Relaxed point defects in SnO7B4 (Pmn21)

Each is one defect in a periodic cell, named by the atoms that it adds and removes. Nearby atoms may have rearranged, and its site needn't be the most stable one. Unless it was free, the lattice is the bulk crystal's, which may come from another functional.

One interstitial B atom (B41O70Sn10, charge +3), loosely relaxed in r2SCAN:
121
Lattice="0 -4.4513 8.4731 0 8.9027 4.2365 -10.8724 -4.4513 0" pbc="T T T"
O -6.94 -3.399 1.516
O -8.529 -1.649 1.468
O -2.366 -1.608 1.528
O -3.929 1.038 1.513
O 0 3.299 1.729
O -9.327 -3.823 1.949
O -1.541 0.631 1.95
B -8.143 -2.994 2.118
B -1.291 -0.759 2.14
B -2.732 1.455 2.114
B -9.528 -0.76 2.212
B -1.346 3.691 2.208
Sn -5.437 -1.52 2.402
O -3.006 -2.776 3.625
O -7.819 -2.746 3.603
O -9.394 -1.008 3.625
O -7.812 1.674 3.614
O -3.052 1.708 3.603
O -9.384 3.427 3.643
O -1.481 3.449 3.622
O -3.044 6.123 3.616
O -9.614 -5.541 3.67
O -1.259 -1.089 3.669
O -5.448 -3.285 3.877
O -5.416 1.183 3.887
O -5.439 5.681 3.904
O -7.005 -0.594 4.029
O -3.718 -0.57 3.967
O -6.998 3.846 4.027
O -3.872 3.863 4.029
B -8.149 -1.407 4.228
B -8.152 3.027 4.228
B -2.722 3.048 4.225
B -2.711 7.477 4.23
B -6.801 -3.663 4.346
B -2.686 -1.472 4.27
B -0.001 -1.388 4.344
B -4.072 0.794 4.346
B -4.13 -3.695 4.367
B -6.75 0.786 4.361
Sn -0.001 1.772 4.424
B -6.763 5.237 4.358
B -4.107 5.252 4.363
Sn -10.869 1.435 4.483
O -8.491 -6.095 5.722
O -6.927 -3.393 5.747
O -8.502 -1.617 5.733
O -2.384 -1.644 5.722
O -2.367 2.838 5.733
O -3.959 -3.407 5.756
O -0.001 -1.111 5.757
O -6.928 1.077 5.763
O -3.947 1.069 5.75
O -8.502 2.841 5.765
O -3.933 5.525 5.765
O -10.871 3.286 5.886
O -10.87 -1.144 5.98
O -9.284 -3.81 6.106
O -1.587 -3.841 6.125
O -1.59 0.64 6.107
O -9.318 0.661 6.107
O -1.546 5.116 6.115
B -8.136 -2.986 6.348
B -9.457 -5.174 6.415
B -2.751 -3.017 6.356
B -9.516 -0.732 6.424
B -1.418 -0.725 6.416
B -8.146 1.473 6.355
B -2.733 1.468 6.352
B -9.578 3.691 6.377
B -1.351 3.721 6.426
B -2.721 5.926 6.36
Sn -5.432 2.932 6.625
Sn -5.446 -1.477 6.667
O -7.842 -7.237 7.84
O -9.437 -5.47 7.81
O -7.849 -2.761 7.848
O -3.039 -2.785 7.836
O -1.438 -1.023 7.809
O -3.02 1.689 7.849
O -9.402 -0.934 7.872
O -7.869 1.672 7.863
O -1.465 3.515 7.872
O -5.443 -3.25 8.125
O -5.434 1.2 8.122
O -7.046 -5.052 8.231
O -3.826 -0.596 8.231
O -7.157 3.878 8.198
O -3.87 -5.064 8.258
O -7.009 -0.606 8.26
O -3.855 3.842 8.261
B -8.195 -5.882 8.443
B -2.682 -1.431 8.442
B -8.169 -1.421 8.483
B -8.19 2.98 8.507
B -2.702 3.03 8.483
B -6.777 -3.672 8.59
B -4.113 -3.673 8.595
B -6.751 0.77 8.606
B -4.096 0.782 8.591
Sn -10.87 -3.375 8.739
Sn 0 5.009 8.736
Sn -0.001 -3.035 8.767
O -2.347 -1.651 9.939
O -6.93 -3.42 9.988
O -8.497 -1.645 9.97
O -6.918 1.043 9.997
O -3.943 1.037 9.989
O -2.372 2.806 9.972
O 0.001 3.358 10.19
O -9.307 -3.821 10.36
O -9.288 0.611 10.363
O -1.565 0.629 10.352
B -8.127 -2.997 10.587
B -8.125 1.436 10.595
B -2.741 1.456 10.584
B -9.5 -0.777 10.734
B -1.37 3.675 10.736
Sn -5.429 -1.492 10.899
Sn -5.433 2.989 10.906
O -1.483 3.43 12.119

One interstitial B atom (B41O70Sn10, charge +2, atomic moments summing to 0.8 μB), loosely relaxed in r2SCAN:
121
Lattice="0 -4.4513 8.4731 0 8.9027 4.2365 -10.8724 -4.4513 0" pbc="T T T"
O -6.938 -3.394 1.509
O -8.521 -1.639 1.467
O -2.357 -1.614 1.529
O -3.925 1.04 1.506
O 0 3.278 1.758
O -9.322 -3.808 1.924
O -1.542 0.644 1.929
B -8.141 -2.986 2.11
B -2.729 1.462 2.106
B -9.533 -0.754 2.211
B -1.292 -0.74 2.162
B -1.34 3.698 2.208
Sn -5.43 -1.499 2.408
O -7.81 -2.753 3.596
O -2.993 -2.779 3.623
O -9.384 -1.004 3.627
O -7.809 1.67 3.613
O -3.06 1.702 3.596
O -9.374 3.431 3.642
O -1.492 3.454 3.625
O -3.049 6.116 3.617
O -9.579 -5.463 3.683
O -1.291 -1.013 3.682
O -5.434 -3.272 3.872
O -5.421 1.181 3.874
O -5.444 5.68 3.897
O -6.995 -0.596 4.018
O -3.736 -0.582 3.967
O -6.991 3.84 4.031
O -3.885 3.861 4.018
B -8.142 -1.412 4.224
B -8.154 3.027 4.227
B -2.731 3.043 4.223
B -2.707 7.473 4.229
B -6.786 -3.667 4.335
B -2.662 -1.456 4.265
B -4.081 0.787 4.337
B -4.115 -3.69 4.364
B 0.001 -1.426 4.384
B -6.755 0.786 4.356
B -6.769 5.236 4.352
B -4.11 5.251 4.36
Sn -10.869 1.444 4.513
Sn -0.002 1.765 4.454
O -8.516 -6.096 5.72
O -6.903 -3.405 5.734
O -8.477 -1.627 5.714
O -2.357 -1.645 5.72
O -3.971 1.057 5.739
O -2.394 2.829 5.714
O -3.931 -3.411 5.752
O -0.001 -1.021 5.813
O -6.93 1.073 5.761
O -8.508 2.836 5.766
O -3.933 5.524 5.762
O -10.869 3.289 5.921
O -10.871 -1.164 5.99
O -9.259 -3.794 6.119
O -9.311 0.638 6.114
O -1.617 0.658 6.121
O -1.555 5.093 6.12
B -8.107 -2.993 6.34
B -2.715 -3.02 6.345
B -2.764 1.463 6.346
B -9.482 -5.149 6.436
B -9.505 -0.763 6.438
B -1.392 -0.699 6.437
B -8.153 1.465 6.355
B -9.573 3.711 6.398
B -1.365 3.691 6.439
B -2.715 5.919 6.359
Sn -5.452 2.948 6.646
Sn -5.427 -1.48 6.675
O -7.856 -7.248 7.837
O -9.426 -5.465 7.824
O -7.787 -2.785 7.84
O -3.022 -2.797 7.832
O -9.344 -1.037 7.841
O -1.449 -1.016 7.824
O -3.086 1.668 7.845
O -1.526 3.411 7.842
O -7.885 1.669 7.862
O -5.425 -3.263 8.12
O -5.454 1.203 8.136
O -7.024 -5.072 8.229
O -3.851 -0.616 8.229
O -7.133 3.867 8.198
O -3.871 -5.073 8.26
O -6.987 -0.614 8.256
O -3.882 3.838 8.258
B -8.194 -5.884 8.439
B -2.684 -1.432 8.437
B -8.136 -1.449 8.463
B -8.21 2.997 8.502
B -2.737 3.005 8.465
B -6.761 -3.684 8.584
B -4.099 -3.68 8.587
B -6.769 0.768 8.608
B -4.114 0.771 8.589
Sn 0 5.173 8.684
Sn -10.87 -3.129 8.781
Sn -0.001 -2.969 8.758
O -2.354 -1.641 9.938
O -6.927 -3.438 9.986
O -8.482 -1.653 9.965
O -6.952 1.032 9.997
O -3.946 1.013 9.992
O -2.389 2.797 9.968
O 0.001 3.244 10.236
O -1.547 5.052 10.349
O -9.314 -3.814 10.363
O -9.332 0.603 10.352
O -1.557 0.636 10.356
B -8.126 -3.003 10.581
B -8.162 1.432 10.587
B -2.743 1.448 10.581
B -9.523 -0.795 10.722
B -1.349 3.656 10.722
Sn -5.432 -1.481 10.898
Sn -5.439 2.986 10.911
O -1.49 3.432 12.116

One interstitial Sn atom (B40O70Sn11, charge +4), loosely relaxed in r2SCAN:
121
Lattice="0 -4.4513 8.4731 0 8.9027 4.2365 -10.8724 -4.4513 0" pbc="T T T"
O -6.919 -3.424 1.506
O -8.47 -1.629 1.486
O -2.4 -1.619 1.497
O -3.94 1.024 1.505
O -10.866 -1.155 1.703
O -9.305 -3.782 1.81
O -1.554 0.67 1.806
B -8.108 -2.981 2.09
B -1.426 -0.683 2.131
B -2.753 1.472 2.089
B -9.507 -0.785 2.226
B -1.353 3.667 2.227
Sn -5.47 -1.443 2.41
O -9.224 -5.306 3.609
O -7.807 -2.801 3.601
O -3.033 -2.765 3.618
O -9.398 -1.059 3.633
O -1.634 -0.848 3.608
O -7.822 1.648 3.622
O -3.049 1.648 3.601
O -1.462 3.393 3.633
O -3.05 6.1 3.621
O -9.377 3.413 3.684
O -5.408 -3.229 3.892
O -5.448 1.227 3.896
O -5.432 5.646 3.886
O -7.002 -0.616 3.993
O -6.989 3.83 3.999
O -3.862 3.828 3.998
Sn -10.867 -6.286 4.12
O -3.958 -0.618 4.075
B -8.136 -1.446 4.214
B -8.127 3.003 4.235
B -2.723 3.004 4.213
B -2.737 7.452 4.235
B -2.827 -1.421 4.256
B -6.75 5.217 4.347
B -6.715 -3.657 4.369
B -4.104 -3.676 4.362
B -6.765 0.776 4.353
B -4.141 0.8 4.367
B -4.107 5.218 4.355
Sn -10.863 -2.756 4.465
Sn -10.865 1.384 4.463
O -8.52 -6.111 5.707
O -2.335 -1.658 5.706
O -8.482 -1.61 5.729
O -8.462 2.832 5.735
O -2.375 2.84 5.731
O -6.898 -3.368 5.761
O -3.923 -3.414 5.756
O -6.933 1.017 5.759
O -3.958 1.086 5.762
O -3.929 5.465 5.757
O -10.864 -5.542 5.988
O -10.865 -1.142 5.959
O -9.262 -3.796 6.118
O -1.594 0.655 6.123
O -1.534 5.12 6.149
O -9.325 0.669 6.154
O -10.866 3.231 6.187
B -2.722 -3.014 6.349
B -8.11 -2.985 6.358
B -9.497 -0.744 6.388
B -8.111 1.46 6.359
B -2.744 1.466 6.361
B -1.36 3.709 6.386
B -9.433 3.767 6.37
B -2.75 5.911 6.353
B -9.47 -5.152 6.459
B -1.385 -0.702 6.462
Sn -5.392 2.969 6.646
Sn -5.439 -1.47 6.659
O -7.847 -7.244 7.834
O -3.01 -2.793 7.835
O -9.383 -5.431 7.864
O -7.83 -2.776 7.862
O -9.397 -0.992 7.86
O -1.471 -0.985 7.865
O -7.814 1.684 7.855
O -3.031 1.679 7.863
O -1.462 3.461 7.859
O -5.43 -3.25 8.12
O -5.429 1.189 8.134
O -6.996 -5.067 8.225
O -3.871 -5.07 8.235
O -3.854 -0.615 8.223
O -7.016 -0.613 8.26
O -6.902 3.832 8.314
O -3.84 3.845 8.254
B -8.145 -5.882 8.456
B -8.128 -1.458 8.503
B -2.712 -1.43 8.459
B -8.027 3.027 8.495
B -2.731 2.995 8.503
B -6.746 -3.684 8.595
B -4.11 -3.681 8.583
B -6.743 0.765 8.605
B -4.111 0.758 8.6
Sn -10.867 -7.443 8.688
Sn -10.864 -3.569 8.747
Sn -10.864 0.098 8.786
O -6.924 -3.451 9.994
O -8.48 -1.669 9.989
O -2.388 -1.629 9.96
O -6.933 1.03 9.995
O -3.935 0.997 9.996
O -2.382 2.784 9.989
O -10.866 -1.223 10.29
O -9.31 0.561 10.347
O -9.306 -3.844 10.393
O -1.552 0.61 10.396
O -1.549 5.011 10.351
B -8.117 -3.031 10.597
B -8.134 1.436 10.584
B -2.744 1.418 10.599
B -9.46 -0.821 10.787
B -1.401 3.628 10.788
Sn -5.427 -1.439 10.892
Sn -5.42 2.992 10.909
O -1.485 3.406 12.157

One interstitial Sn atom (B40O70Sn11, charge +2), loosely relaxed in r2SCAN:
121
Lattice="0 -4.4513 8.4731 0 8.9027 4.2365 -10.8724 -4.4513 0" pbc="T T T"
O -6.96 -3.49 1.471
O -8.5 -1.663 1.459
O -2.392 -1.662 1.459
O -3.947 1.061 1.493
O 0 3.269 1.72
O -9.344 -3.823 1.854
O -1.574 0.612 1.861
B -8.162 -3.033 2.057
B -2.719 1.44 2.089
B -9.555 -0.773 2.201
B -1.336 -0.777 2.215
B -1.32 3.668 2.212
Sn -5.449 -1.398 2.785
O -9.39 -5.424 3.611
O -7.816 -2.803 3.575
O -3.084 -2.801 3.576
O -9.382 -1.011 3.596
O -1.512 -1.019 3.609
O -7.879 1.594 3.597
O -3.013 1.598 3.602
O -9.455 3.379 3.598
O -1.427 3.371 3.61
O -3.1 6.12 3.578
O -5.445 5.256 3.83
O -5.448 -3.268 3.914
O -5.447 1.187 3.857
O -7.109 3.733 3.966
O -3.776 3.738 3.961
O -7.017 -0.624 4.082
O -3.879 -0.621 4.077
B -8.219 -1.453 4.227
B -2.68 -1.453 4.228
B -8.269 2.951 4.206
B -2.621 2.952 4.209
B -2.575 7.47 4.209
B -6.811 -3.671 4.334
B -4.085 -3.671 4.335
B -6.802 0.795 4.335
B -4.091 0.797 4.335
B -6.819 5.068 4.339
B -4.07 5.07 4.337
Sn -10.867 -3.024 4.549
Sn -10.869 1.424 4.502
O -8.533 -6.096 5.711
O -6.962 -3.412 5.735
O -3.933 -3.415 5.737
O -8.539 -1.676 5.7
O -2.37 -1.67 5.702
O -6.919 1.101 5.738
O -3.975 1.102 5.739
O -8.542 2.793 5.708
O -2.355 2.801 5.714
O -3.934 5.414 5.706
O -0.033 -1.172 5.938
O -0.005 3.262 5.999
O -0.021 7.695 5.992
O -9.296 0.611 6.082
O -1.597 0.62 6.061
O -1.555 5.086 6.1
O -9.336 -3.837 6.2
O -1.556 -3.836 6.18
B -8.181 -3.003 6.34
B -2.714 -3.001 6.338
B -8.184 1.461 6.329
B -2.712 1.469 6.326
Sn -5.449 2.836 6.311
B -2.734 5.875 6.295
B -1.341 -0.758 6.432
B -9.582 3.689 6.443
B -1.318 3.702 6.449
B -9.605 -5.242 6.455
B -9.559 -0.76 6.454
Sn -5.446 -1.618 6.645
O -7.785 -7.233 7.815
O -9.538 -5.601 7.844
O -7.801 -2.683 7.815
O -3.079 -2.684 7.813
O -1.497 -0.957 7.842
O -7.863 1.664 7.819
O -3.02 1.664 7.817
O -9.385 -0.963 7.858
O -1.506 3.491 7.853
O -7.321 -4.901 8.138
O -3.561 -4.898 8.138
O -5.442 -3.342 8.093
O -5.441 1.315 8.108
O -6.989 -0.572 8.236
O -3.89 -0.574 8.238
O -6.996 3.804 8.281
O -3.898 3.803 8.284
B -8.309 -5.885 8.447
Sn -5.44 -5.909 8.408
B -8.181 -1.372 8.448
B -2.696 -1.372 8.445
B -6.816 0.795 8.522
B -4.066 0.792 8.522
B -8.227 3.019 8.452
B -2.666 3.02 8.454
B -6.875 -3.594 8.562
B -4.008 -3.592 8.562
Sn -0.033 -3.016 8.749
Sn -0.009 1.421 8.782
Sn 0 5.845 8.806
Sn -5.444 2.897 9.842
O -2.375 -1.641 9.946
O -6.911 1.113 9.93
O -3.966 1.106 9.929
O -2.352 2.801 9.945
O -6.936 -3.399 9.968
O -8.484 -1.635 9.95
O -10.854 -1.158 10.144
O -9.316 -3.831 10.307
O -9.282 0.624 10.364
O -1.587 0.618 10.37
B -8.161 -3.006 10.557
B -8.146 1.475 10.582
B -2.731 1.466 10.583
B -9.541 -0.776 10.672
B -1.283 3.659 10.683
Sn -5.442 -1.409 10.832
O -1.347 3.295 12.07

One interstitial Sn atom (B40O70Sn11, charge +3, atomic moments summing to 0.9 μB), loosely relaxed in r2SCAN:
121
Lattice="0 -4.4513 8.4731 0 8.9027 4.2365 -10.8724 -4.4513 0" pbc="T T T"
O -6.91 -3.431 1.505
O -8.449 -1.625 1.5
O -2.384 -1.629 1.489
O -3.942 1.016 1.507
O -10.866 -1.16 1.71
O -9.298 -3.773 1.787
O -1.557 0.68 1.786
B -8.102 -2.984 2.088
B -1.412 -0.676 2.137
B -2.757 1.469 2.089
B -9.506 -0.79 2.232
B -1.354 3.663 2.233
Sn -5.458 -1.439 2.407
O -9.194 -5.251 3.595
O -7.795 -2.811 3.595
O -3.025 -2.762 3.614
O -9.393 -1.076 3.633
O -1.666 -0.795 3.592
O -7.824 1.649 3.618
O -3.061 1.639 3.598
O -1.468 3.378 3.634
O -3.052 6.099 3.616
O -9.379 3.411 3.674
O -5.402 -3.227 3.879
O -5.456 1.225 3.886
O -5.432 5.642 3.882
O -7.001 -0.615 3.98
O -6.996 3.831 3.997
O -3.865 3.828 3.987
O -3.981 -0.632 4.081
Sn -10.866 -6.234 4.217
B -8.128 -1.457 4.209
B -2.817 -1.406 4.244
B -8.136 3.002 4.232
B -2.733 2.993 4.209
B -2.726 7.45 4.231
B -6.772 0.777 4.348
B -6.753 5.219 4.343
B -6.702 -3.665 4.358
B -4.096 -3.667 4.359
B -4.155 0.789 4.359
B -4.105 5.218 4.35
Sn -10.863 -2.754 4.467
Sn -10.865 1.45 4.511
O -8.531 -6.094 5.714
O -8.454 -1.626 5.707
O -2.323 -1.641 5.712
O -8.477 2.822 5.727
O -2.405 2.826 5.709
O -6.874 -3.388 5.75
O -3.924 -3.391 5.752
O -6.936 1.018 5.754
O -3.982 1.065 5.753
O -3.928 5.466 5.752
O -10.865 -1.17 5.962
O -10.864 -5.476 6.114
O -9.242 -3.779 6.135
O -1.614 0.673 6.139
O -10.866 3.276 6.13
O -1.548 5.092 6.147
O -9.312 0.64 6.153
B -2.71 -3.009 6.347
B -8.079 -2.995 6.351
B -9.476 -0.776 6.382
B -8.12 1.452 6.358
B -2.776 1.458 6.353
B -1.382 3.678 6.381
B -9.446 3.774 6.377
B -2.742 5.904 6.351
B -9.466 -5.123 6.506
B -1.388 -0.672 6.508
Sn -5.426 -1.473 6.658
Sn -5.408 2.979 6.653
O -7.837 -7.236 7.844
O -3.014 -2.785 7.843
O -9.336 -1.092 7.815
O -1.525 3.365 7.816
O -9.338 -5.398 7.903
O -7.772 -2.797 7.854
O -1.515 -0.948 7.904
O -7.828 1.687 7.854
O -3.089 1.66 7.855
O -5.41 -3.251 8.121
O -5.449 1.2 8.137
O -6.952 -5.08 8.246
O -3.859 -5.07 8.232
O -3.898 -0.627 8.244
O -7.001 -0.613 8.27
O -6.88 3.819 8.316
O -3.861 3.845 8.263
B -8.117 -5.877 8.475
B -8.104 -1.482 8.487
B -2.737 -1.425 8.476
B -8.04 3.043 8.484
B -2.756 2.974 8.488
B -6.722 -3.687 8.594
B -4.094 -3.682 8.579
B -6.759 0.771 8.607
B -4.134 0.76 8.598
Sn -10.865 -7.459 8.685
Sn -10.864 0.061 8.674
Sn -10.863 -3.542 8.78
O -6.916 -3.452 9.995
O -8.48 -1.675 9.979
O -2.408 -1.624 9.974
O -6.936 1.049 9.995
O -3.942 0.994 9.997
O -2.384 2.777 9.978
O -10.866 -1.218 10.283
O -9.302 -3.848 10.399
O -9.296 0.572 10.364
O -1.557 0.606 10.402
O -1.565 5.02 10.363
B -8.115 -3.027 10.59
B -8.147 1.441 10.586
B -2.746 1.423 10.593
B -9.473 -0.803 10.773
B -1.388 3.645 10.772
Sn -5.438 -1.438 10.893
Sn -5.416 2.981 10.903
O -1.481 3.401 12.146

One interstitial Sn atom (B40O70Sn11, charge +1, atomic moments summing to 0.8 μB), loosely relaxed in r2SCAN:
121
Lattice="0 -4.4513 8.4731 0 8.9027 4.2365 -10.8724 -4.4513 0" pbc="T T T"
O -6.979 -3.493 1.485
O -8.52 -1.669 1.458
O -2.386 -1.667 1.458
O -3.949 1.066 1.497
O -0.007 3.277 1.715
O -9.356 -3.829 1.903
O -1.58 0.613 1.859
B -8.171 -3.028 2.079
B -2.723 1.445 2.093
B -9.563 -0.767 2.201
B -1.342 -0.776 2.206
B -1.326 3.679 2.205
Sn -5.448 -1.411 2.766
O -9.479 -5.513 3.611
O -7.808 -2.754 3.569
O -3.09 -2.756 3.571
O -9.402 -1.011 3.599
O -1.492 -1.018 3.605
O -7.883 1.613 3.598
O -3.006 1.616 3.6
O -9.464 3.386 3.596
O -1.42 3.385 3.606
O -3.104 6.12 3.581
O -5.447 -3.353 3.899
O -5.445 1.196 3.862
O -5.446 5.235 3.872
O -7.123 3.742 3.971
O -3.764 3.745 3.966
O -7.051 -0.585 4.097
O -3.842 -0.585 4.092
B -8.217 -1.426 4.224
B -2.678 -1.429 4.226
B -8.277 2.958 4.209
B -2.613 2.959 4.21
B -2.578 7.465 4.208
B -6.826 -3.689 4.312
B -4.069 -3.69 4.313
B -6.8 0.813 4.351
B -4.09 0.813 4.35
B -6.822 5.065 4.36
B -4.07 5.065 4.36
Sn -10.869 -3.008 4.533
Sn 0 5.877 4.503
O -8.52 -6.09 5.705
O -6.973 -3.445 5.72
O -3.919 -3.444 5.722
O -8.532 -1.678 5.701
O -2.363 -1.675 5.703
O -6.917 1.125 5.743
O -3.969 1.121 5.743
O -8.56 2.794 5.708
O -2.332 2.798 5.71
O -3.917 5.405 5.722
O -0.03 -1.183 5.937
O -10.857 -1.186 5.967
O -0.036 7.702 5.959
O -9.288 0.609 6.087
O -1.591 0.614 6.069
O -1.542 5.079 6.143
O -9.343 -3.839 6.194
O -1.549 -3.838 6.19
B -8.177 -3.015 6.329
B -2.713 -3.013 6.329
B -8.172 1.463 6.333
B -2.715 1.466 6.329
B -2.727 5.876 6.317
B -9.544 -0.766 6.445
B -1.34 -0.767 6.432
B -9.605 3.672 6.444
B -1.292 3.683 6.449
B -9.599 -5.246 6.451
Sn -5.448 2.915 6.483
Sn -5.444 -1.578 6.661
O -7.785 -7.234 7.818
O -9.536 -5.607 7.837
O -7.8 -2.694 7.81
O -3.084 -2.691 7.809
O -1.488 -0.977 7.841
O -7.859 1.658 7.821
O -3.024 1.657 7.818
O -1.417 3.401 7.849
O -9.394 -0.983 7.852
O -5.441 1.201 8.037
O -3.554 -4.898 8.149
O -5.443 -3.341 8.096
O -7.141 3.865 8.149
O -7.328 -4.903 8.153
O -7.005 -0.587 8.243
O -3.876 -0.588 8.244
O -3.755 3.862 8.154
B -8.31 -5.889 8.448
Sn -5.44 -5.927 8.401
B -8.186 -1.386 8.447
B -2.692 -1.383 8.444
B -8.257 3.021 8.429
B -2.634 3.022 8.43
B -6.793 0.786 8.519
B -4.09 0.785 8.517
B -6.872 -3.6 8.568
B -4.013 -3.597 8.568
Sn -0.011 1.457 8.75
Sn -0.029 -3.003 8.754
Sn 0.001 5.889 8.772
O -8.494 -1.64 9.948
O -2.373 -1.643 9.945
O -6.89 1.114 9.931
O -3.99 1.111 9.929
O -2.364 2.81 9.938
O -6.937 -3.395 9.972
Sn -5.445 2.945 9.957
O -10.855 -1.162 10.145
O -9.315 -3.83 10.317
O -9.269 0.625 10.354
O -1.605 0.624 10.36
B -8.162 -3.006 10.564
B -8.129 1.473 10.576
B -2.752 1.469 10.575
B -9.543 -0.771 10.668
B -1.287 3.658 10.68
Sn -5.444 -1.414 10.888
O -1.349 3.285 12.066

O in place of one B atom (B39O71Sn10, charge +1, atomic moments summing to 1.7 μB), relaxed in r2SCAN:
120
Lattice="0 -4.4513 8.4731 0 8.9027 4.2365 -10.8724 -4.4513 0" pbc="T T T"
O -6.839 -3.346 1.475
O -8.477 -1.666 1.486
O -2.388 -1.636 1.494
O -3.936 1.067 1.5
O -9.267 -3.887 1.769
O -10.828 -1.185 1.757
O -1.536 0.629 1.898
B -8.123 -3.089 2.143
B -9.486 -0.748 2.107
B -2.706 1.453 2.1
B -1.295 3.676 2.233
B -1.327 -0.755 2.253
Sn -5.454 -1.827 2.388
O -7.868 -3.042 3.524
O -6.968 -0.423 3.528
O -9.327 -5.454 3.609
O -3.088 -2.805 3.598
O -1.515 -1.017 3.637
O -9.409 -0.938 3.586
O -7.786 1.733 3.571
O -3.03 1.657 3.593
O -1.427 3.384 3.64
O -3.05 6.119 3.608
O -9.392 3.447 3.651
O -5.41 5.647 3.817
O -5.469 -3.263 3.9
O -3.92 -0.631 3.929
O -5.386 1.304 3.867
O -6.991 3.857 4.036
O -3.818 3.853 4.015
B -2.731 -1.429 4.211
B -6.709 0.926 4.24
B -8.165 3.049 4.226
B -2.665 2.996 4.227
B -2.718 7.483 4.232
B -6.893 -3.717 4.339
O -8.1 -0.81 4.262
B -4.079 0.774 4.305
B -6.732 5.24 4.288
B -4.094 5.237 4.293
B -4.116 -3.708 4.36
Sn -10.868 1.497 4.595
Sn -10.488 -2.745 4.747
O -6.939 0.932 5.647
O -8.509 -6.166 5.705
O -7.021 -3.394 5.748
O -3.953 -3.446 5.749
O -2.418 -1.638 5.709
O -3.892 0.954 5.716
O -8.487 2.748 5.703
O -2.409 2.795 5.729
O -4.013 5.561 5.739
O -8.808 -1.81 5.97
O -0.023 -1.294 6.003
O 0.001 7.687 6.024
O -9.361 -3.95 6.149
O -1.57 -3.823 6.107
O -1.486 0.639 6.085
O -0.083 3.308 6.072
O -1.645 5.078 6.094
O -9.328 0.589 6.166
B -2.739 -3.002 6.337
B -8.14 1.379 6.297
B -2.693 1.415 6.307
B -2.749 5.932 6.347
B -8.223 -3.026 6.429
B -1.326 -0.769 6.433
B -9.52 3.655 6.45
B -9.573 -5.335 6.457
B -1.424 3.699 6.48
Sn -5.49 -1.515 6.615
B -9.59 -0.788 6.606
Sn -5.44 2.885 6.714
O -7.779 -7.249 7.823
O -3.04 -2.808 7.833
O -1.502 -0.992 7.841
O -7.786 1.617 7.793
O -3.05 1.632 7.827
O -9.379 -5.544 7.862
O -7.875 -2.833 7.9
O -1.556 3.474 7.881
O -9.438 -0.941 8.018
O -5.441 -3.247 8.084
O -5.429 1.153 8.112
O -7.01 -0.663 8.216
O -3.884 -0.656 8.245
O -6.983 -5.076 8.289
O -3.908 -5.076 8.279
O -6.931 3.733 8.34
O -3.923 3.802 8.259
B -2.695 -1.437 8.442
B -8.142 2.966 8.444
B -8.153 -5.914 8.462
B -8.2 -1.429 8.508
B -2.737 2.993 8.468
B -6.766 -3.663 8.594
B -4.107 -3.665 8.58
B -6.772 0.728 8.562
B -4.088 0.733 8.575
Sn -10.87 -7.463 8.771
Sn -0.027 1.5 8.817
Sn -0.018 5.89 8.791
O -6.868 -3.34 9.975
O -8.478 -1.619 9.993
O -2.339 -1.647 9.953
O -6.947 0.973 9.958
O -3.922 0.996 9.976
O -2.391 2.788 9.964
O -9.246 -3.81 10.307
O -0.015 3.242 10.267
O -9.344 0.623 10.396
O -1.534 0.625 10.401
B -8.096 -2.956 10.557
B -8.145 1.41 10.559
B -2.726 1.433 10.581
B -9.558 -0.763 10.726
B -1.348 3.691 10.706
Sn -5.373 -1.44 10.829
Sn -5.456 3.042 10.886
O -1.518 3.465 12.109
